Relaxed surfaces of Ca2SiO4 (I4/mmm)

Miller indices refer to the conventional cell with roughly a = 3.6 Å, c = 11.7 Å. A slab's termination, or an adsorbate's site, needn't be the most stable one. Unless it was free, the lattice is the bulk crystal's, which may come from another functional.

A (001) slab (6 Ca, 12 O and 3 Si atoms), relaxed in r2SCAN:
21
Lattice="3.5666 0 0 0 3.5666 0 0 0 30.265" pbc="T T F"
O 0 0 7.509
Ca 1.783 1.783 7.637
Si 0 0 9.301
O 1.783 0 9.315
O 0 1.783 9.315
Ca 1.783 1.783 11.02
O 0 0 11.119
O 1.783 1.783 13.326
Ca 0 0 13.43
O 1.783 0 15.132
O 0 1.783 15.132
Si 1.783 1.783 15.132
Ca 0 0 16.835
O 1.783 1.783 16.939
O 0 0 19.146
Ca 1.783 1.783 19.245
O 1.783 0 20.95
O 0 1.783 20.95
Si 0 0 20.964
Ca 1.783 1.783 22.628
O 0 0 22.756

A (114) slab (12 Ca, 24 O and 6 Si atoms), relaxed in r2SCAN:
42
Lattice="5.0439 0 0 2.522 7.6977 0 0 0 26.4507" pbc="T T F"
O 5.118 0.565 7.273
Ca 4.993 2.793 7.647
O 2.711 2.861 8.011
Si 2.581 7.695 8.726
Ca 2.577 4.621 9.23
O 5.116 4.554 9.263
O 3.84 6.797 9.269
O 6.354 6.813 9.263
Ca 2.572 1.302 9.53
O 5.107 1.323 9.752
Si 5.104 5.975 10.273
O 2.571 3.01 11.115
Ca 5.098 3.126 11.177
O 3.834 5.232 11.319
O 6.374 5.243 11.322
O 5.1 7.406 11.439
Ca 2.581 7.276 11.552
Si 2.577 4.386 12.256
O 5.104 1.361 12.997
Ca 2.577 1.462 13.053
O 1.313 3.572 13.226
O 3.835 3.561 13.225
Ca 5.099 5.671 13.398
O 2.582 5.772 13.454
Si 5.099 2.747 14.194
Ca 2.581 7.555 14.899
O 5.1 7.424 15.012
O 1.312 1.901 15.132
O 3.852 1.89 15.129
Ca 2.576 4.007 15.273
O 5.093 4.123 15.336
Si 2.582 1.158 16.177
O 2.585 5.81 16.698
Ca 5.094 5.831 16.921
O 1.318 0.336 17.181
O 3.832 0.319 17.188
Ca 5.099 2.512 17.221
O 2.594 2.579 17.188
Si 2.581 7.135 17.725
O 5.233 4.271 18.44
Ca 2.471 4.34 18.803
O 2.596 6.568 19.178

A (110) slab (10 Ca, 20 O and 5 Si atoms), relaxed in r2SCAN:
35
Lattice="5.0439 0 0 -2.522 5.8149 0 0 0 27.6298" pbc="T T F"
O 1.798 0 7.64
O -0.063 1.592 8.478
O 2.459 4.223 8.478
Si 0.473 0 8.59
Ca 2.719 1.726 8.7
Ca 0.197 4.089 8.7
O 3.587 0 10.023
O 1.106 0 10.123
Si 2.437 0 11.266
Ca -0.113 1.661 11.304
O 2.411 1.853 11.267
O -0.111 3.962 11.267
Ca 2.409 4.154 11.304
O 1.187 0 12.561
O 3.689 0 12.551
Si 4.958 0 13.815
Ca 2.424 1.703 13.815
O -0.095 1.798 13.815
O 2.427 4.016 13.815
Ca -0.098 4.112 13.815
O 1.187 0 15.069
O 3.689 0 15.079
Ca -0.113 1.661 16.326
Ca 2.409 4.154 16.326
Si 2.437 0 16.364
O 2.411 1.853 16.362
O -0.111 3.962 16.362
O 1.106 0 17.506
O 3.587 0 17.607
Ca 2.719 1.726 18.93
Ca 0.197 4.089 18.93
Si 0.473 0 19.04
O -0.063 1.592 19.152
O 2.459 4.223 19.152
O 1.798 0 19.99

A (001) slab (8 Ca, 16 O and 4 Si atoms), relaxed in r2SCAN with the first 10 atoms held:
28
Lattice="3.5666 0 0 0 3.5666 0 0 0 36.0798" pbc="T T F"
O 1.783 0 15.132
O 0 1.783 15.132
Si 1.783 1.783 15.132
Ca 0 0 16.833
O 1.783 1.783 16.94
O 0 0 19.14
Ca 1.783 1.783 19.247
Si 0 0 20.947
O 1.783 0 20.947
O 0 1.783 20.947
O 0 0 7.509
Ca 1.783 1.783 7.637
Si 0 0 9.301
O 1.783 0 9.315
O 0 1.783 9.315
Ca 1.783 1.783 11.02
O 0 0 11.119
O 1.783 1.783 13.326
Ca 0 0 13.43
Ca 1.783 1.783 22.649
O 0 0 22.754
O 1.783 1.783 24.961
Ca 0 0 25.059
O 1.783 0 26.765
O 0 1.783 26.765
Si 1.783 1.783 26.778
Ca 0 0 28.443
O 1.783 1.783 28.571
